Relaxed structures from a DFT study of these cases:
- tris(acetylacetonato)ruthenium adsorbed on a full inhibitor layer of bis(dimethylamino)dimethylsilane (bound by SiMe2(NMe2)2 + H* → SiC4H12N* + C2H7N; 0.7 per nm²) on methylated amorphous SiO2 (a model of SiOCH), with 2.8 Si-CH3 and 1.4 OH per nm²
- the reaction O-H* + Ru(acac)3 → O-Ru(acac)2* + Hacac (Ru(acac)3 = tris(acetylacetonato)ruthenium) at a full inhibitor layer of bis(dimethylamino)dimethylsilane (bound by SiMe2(NMe2)2 + H* → SiC4H12N* + C2H7N; 0.7 per nm²) on methylated amorphous SiO2 (a model of SiOCH), with 2.8 Si-CH3 and 1.4 OH per nm²
- the reaction O-[C4H12NSi]* + Ru(acac)3 → O-Ru(acac)2* + [C4H12NSi]acac (Ru(acac)3 = tris(acetylacetonato)ruthenium) at a full inhibitor layer of bis(dimethylamino)dimethylsilane (bound by SiMe2(NMe2)2 + H* → SiC4H12N* + C2H7N; 0.7 per nm²) on methylated amorphous SiO2 (a model of SiOCH), with 2.8 Si-CH3 and 1.4 OH per nm²

They can include metastable forms and reference structures, such as a clean host or a free molecule. Learned potentials proposed many of the starting structures, and made any amorphous part.

A slab (C23H52NO62RuSi30, net moment 1 μB), relaxed in r2SCAN+rVV10 with the first 34 atoms held:
169
Lattice="12.0481 0 0 -0.1842 12.0409 0 0 0 30" pbc="T T F"
H 6.495 8.504 6
H 1.397 2.37 6.221
H 5.891 4.253 6.189
H 11.44 11.547 6.236
O 0.269 11.591 6.618
O 0.771 2.226 6.933
O 8.161 3.645 7.092
H 10.633 4.226 7.212
Si 6.606 3.958 7.436
Si 6.571 8.685 7.449
Si 0.771 0.764 7.654
O 7.192 10.182 7.744
H 2.94 4.14 7.884
Si 9.444 3.98 8.027
O 5.941 2.668 8.148
O 7.549 7.546 8.092
O 5.076 8.57 8.086
O 2.237 0.405 8.21
O 6.488 5.182 8.481
O 9.145 0.083 8.704
O 11.695 0.874 8.784
O 9.067 5.368 8.81
O 3.884 10.753 8.875
O 9.703 2.679 8.951
Si 7.654 6.183 8.968
Si 7.948 10.878 9.001
Si 3.326 0.06 9.346
Si 10.2 1.178 9.301
Si 4.285 9.267 9.312
O 8.806 9.659 9.647
O 2.968 8.441 9.835
O 6.863 11.426 10.101
O 5.329 9.28 10.562
O 2.308 11.819 10.685
Si 3.016 4.283 9.328
O 3.026 5.879 9.462
O 4.478 1.158 9.662
Si 5.371 2.51 9.669
O 4.38 3.733 9.997
O 1.794 3.569 10.123
O 7.289 6.467 10.511
Si 2.851 7.018 10.56
O 6.551 2.63 10.794
O 10.323 1.078 10.905
O 1.391 6.797 11.233
Si 9.191 9.48 11.22
O 10.661 10.028 11.514
O 11.727 3.229 11.551
Si 1.295 3.292 11.643
O 4.125 7.03 11.581
O 9.008 7.961 11.717
Si 7.085 11.469 11.717
O 9.052 3.14 11.902
Si 7.66 7.092 11.944
Si 4.963 8.398 11.914
O 7.939 0.843 12.045
Si 10.474 2.296 11.965
Si 7.582 2.406 12.03
Si 1.994 0.283 12.134
O 8.143 10.331 12.1
O 1.976 1.92 12.213
O 0.306 11.823 12.333
O 6.397 7.962 12.521
O 1.696 4.579 12.579
Si 1.154 6.118 12.688
Si 11.407 10.621 12.823
O 5.856 11.303 12.76
O 3.986 9.25 12.872
O 7.962 5.951 13.022
O 11.694 6.108 13.28
O 0.253 9.365 13.325
O 2.722 11.601 13.267
O 10.775 1.794 13.453
O 7.026 2.747 13.514
H 9.208 3.883 13.722
O 1.928 7.166 13.678
O 10.387 11.25 13.916
Si 3.35 10.271 13.959
H 4.092 4.656 14.347
Si 1.134 8.456 14.329
Si 5.955 11.273 14.423
Si 8.5 5.776 14.547
Si 10.324 0.708 14.594
O 9.154 4.282 14.603
H 7.068 9.146 14.671
O 8.736 1.02 14.791
H 8.272 10.427 14.752
Si 7.365 1.881 14.895
H 2.454 4.23 14.855
Si 11.303 6.421 14.862
O 9.726 6.81 14.878
O 2.281 9.454 14.883
O 6.195 0.748 14.982
O 4.52 10.722 14.958
H 3.78 3.09 15.105
C 3.511 4.146 15.124
C 7.265 10.149 15.053
O 0.094 7.759 15.358
H 11.576 4.048 15.492
H 6.26 5.546 15.548
H 4.19 6.614 15.573
H 6.91 7.183 15.708
C 7.161 6.12 15.758
O 11.16 0.894 15.918
C 11.765 5.016 15.956
H 7.229 10.119 16.146
H 0.773 5.069 16.233
C 7.21 2.898 16.417
H 6.338 3.553 16.359
N 3.807 4.733 16.427
C 3.668 6.181 16.433
H 2.62 6.51 16.363
H 8.099 3.498 16.587
H 7.474 5.901 16.781
H 4.641 1.735 16.895
H 11.188 5.049 16.883
H 2.87 1.634 17.031
H 9.79 8.102 16.96
H 3.235 11.187 17.134
H 7.079 2.224 17.261
H 4.108 6.608 17.336
H 6.7 0.029 17.524
C 3.781 2.001 17.511
O 10.356 10.559 17.505
C 11.132 9.568 17.727
Ru 11.123 0.383 17.836
C 10.424 8.252 17.835
O 0.845 12.007 17.783
Si 3.627 3.804 17.851
H 11.118 7.419 17.929
C 0.47 9.646 17.887
H 3.058 9.607 17.914
C 1.262 10.799 17.859
O 9.113 0.648 17.951
H 0.993 8.704 17.983
C 2.753 10.651 17.952
O 11.802 2.281 18.34
H 3.86 1.467 18.462
O 2.04 3.87 18.463
C 6.926 0.025 18.59
H 9.221 2.961 18.616
H 9.771 8.283 18.713
C 8.412 0.034 18.819
H 2.265 6.526 18.776
H 5.805 4.072 18.909
H 3.101 11.1 18.887
H 6.474 0.921 19.028
C 11.294 3.184 19.04
H 6.277 11.2 19.062
C 4.799 4.416 19.164
C 1.271 4.678 19.154
H 4.84 5.503 19.249
C -0.028 4.355 19.438
C 9.863 3.09 19.49
C 1.853 5.973 19.623
O 11.04 11.909 19.767
H 11.468 5.082 20.017
C 8.716 11.477 19.994
H 9.726 2.197 20.105
H 4.546 4.008 20.146
H 9.553 3.967 20.053
H 1.104 6.59 20.114
H 2.675 5.791 20.32
C 10.04 11.461 20.427
H 7.981 11.036 20.656
C 10.363 10.908 21.788
H 9.918 9.92 21.916
H 11.441 10.842 21.912
H 9.954 11.55 22.572

A slab (C14H33O60RuSi29, net moment 1 μB), relaxed in r2SCAN+rVV10 with the first 34 atoms held:
137
Lattice="12.0481 0 0 -0.1842 12.0409 0 0 0 30" pbc="T T F"
H 6.495 8.504 6
H 1.397 2.37 6.221
H 5.891 4.253 6.189
H 11.44 11.547 6.236
O 0.269 11.591 6.618
O 0.771 2.226 6.933
O 8.161 3.645 7.092
H 10.633 4.226 7.212
Si 6.606 3.958 7.436
Si 6.571 8.685 7.449
Si 0.771 0.764 7.654
O 7.192 10.182 7.744
H 2.94 4.14 7.884
Si 9.444 3.98 8.027
O 5.941 2.668 8.148
O 7.549 7.546 8.092
O 5.076 8.57 8.086
O 2.237 0.405 8.21
O 6.488 5.182 8.481
O 9.145 0.083 8.704
O 11.695 0.874 8.784
O 9.067 5.368 8.81
O 3.884 10.753 8.875
O 9.703 2.679 8.951
Si 7.654 6.183 8.968
Si 7.948 10.878 9.001
Si 3.326 0.06 9.346
Si 10.2 1.178 9.301
Si 4.285 9.267 9.312
O 8.806 9.659 9.647
O 2.968 8.441 9.835
O 6.863 11.426 10.101
O 5.329 9.28 10.562
O 2.308 11.819 10.685
Si 3.012 4.295 9.328
O 2.995 5.889 9.475
O 4.471 1.165 9.661
Si 5.364 2.516 9.671
O 4.383 3.749 9.989
O 1.8 3.579 10.131
O 7.293 6.464 10.513
Si 2.837 7.026 10.58
O 6.518 2.623 10.827
O 10.317 1.091 10.902
Si 9.196 9.481 11.219
O 1.39 6.809 11.286
O 11.707 3.282 11.492
O 10.662 10.032 11.527
Si 1.275 3.31 11.641
O 4.122 7.032 11.585
O 9.009 7.963 11.717
Si 7.09 11.468 11.714
Si 10.455 2.35 11.911
O 9.02 3.165 11.864
Si 7.661 7.092 11.946
Si 4.958 8.401 11.915
Si 7.57 2.406 12.048
Si 1.997 0.288 12.132
O 7.935 0.844 12.059
O 8.156 10.339 12.099
O 1.939 1.923 12.198
O 0.321 11.805 12.333
O 6.396 7.962 12.518
O 1.676 4.577 12.607
Si 1.145 6.12 12.741
O 5.861 11.277 12.749
Si 11.415 10.618 12.835
O 3.967 9.251 12.863
O 7.978 5.956 13.026
O 0.23 9.346 13.348
O 2.743 11.622 13.264
O 10.774 1.867 13.393
O 11.687 6.103 13.355
O 7.066 2.728 13.56
H 9.205 3.877 13.74
O 1.917 7.164 13.735
O 10.43 11.297 13.933
H 4.257 1.981 14.006
H 3.36 3.524 14.001
Si 3.35 10.278 13.96
Si 1.122 8.461 14.368
Si 5.991 11.216 14.409
Si 10.408 0.781 14.55
C 3.805 2.755 14.625
O 9.149 4.276 14.62
Si 8.477 5.766 14.563
H 7.142 9.09 14.629
H 8.305 10.408 14.749
O 8.824 1.027 14.833
Si 7.424 1.839 14.928
Si 11.27 6.452 14.924
O 9.687 6.807 14.939
O 2.264 9.485 14.886
O 4.546 10.692 14.946
O 6.279 0.682 14.975
C 7.302 10.092 15.027
H 4.614 3.194 15.214
H 6.214 5.437 15.426
O 0.074 7.783 15.41
C 2.78 2.173 15.548
O 1.624 2.72 15.506
H 11.346 4.113 15.608
C 7.078 6.035 15.722
H 6.782 7.086 15.696
O 11.311 1.007 15.819
C 11.724 5.051 16.051
H 7.24 10.048 16.117
H 4.121 0.706 16.25
H 0.759 5.017 16.157
C 3.128 1.108 16.386
C 7.297 2.741 16.526
H 6.407 3.364 16.604
H 8.178 3.347 16.721
H 7.34 5.787 16.75
Ru 0.257 2.346 16.883
H 11.284 5.201 17.039
C 2.327 0.478 17.336
H 7.234 1.972 17.301
O 1.146 0.826 17.711
H 3.665 11.058 17.747
H 2.001 10.453 17.789
O 1.353 3.548 18.046
C 2.647 11.296 18.043
O 10.905 2.212 18.315
H 2.59 11.44 19.123
C 1.257 3.599 19.32
C 11.11 2.454 19.547
H 2.427 5.357 19.589
H 3.32 3.857 19.762
C 2.371 4.345 19.994
C 0.211 3.062 20.072
H 9.649 1.072 20.24
H 9.125 2.749 20.255
C 9.973 2.09 20.457
H 0.25 3.204 21.143
H 2.242 4.393 21.073
H 10.244 2.177 21.507

A molecule (C9H19NO2Si), relaxed in r2SCAN+rVV10:
32
C9H19NO2Si
Si 1.433 -0.431 0.023
C 1.729 -2.256 0.014
H 2.459 -2.518 -0.756
H 2.15 -2.549 0.978
H 0.817 -2.826 -0.141
C 3.052 0.457 0.294
H 3.753 0.247 -0.516
H 3.508 0.123 1.23
H 2.936 1.54 0.364
C -0.037 -0.666 -2.351
N 0.694 0.146 -1.402
C 0.57 1.564 -1.671
H 0.048 -1.721 -2.103
H 0.349 -0.51 -3.367
H -1.107 -0.416 -2.357
H 1.121 2.151 -0.935
H -0.479 1.888 -1.639
H 0.968 1.817 -2.662
C -0.307 1.914 2.482
C -0.524 0.71 1.625
O 0.589 0.016 1.422
C -1.753 0.372 1.155
C -2.095 -0.85 0.449
C -3.56 -1.019 0.109
O -1.285 -1.72 0.153
H 0.416 2.582 2.006
H 0.132 1.604 3.433
H -1.23 2.456 2.672
H -2.566 1.043 1.403
H -3.9 -0.19 -0.517
H -4.167 -0.997 1.017
H -3.713 -1.961 -0.411
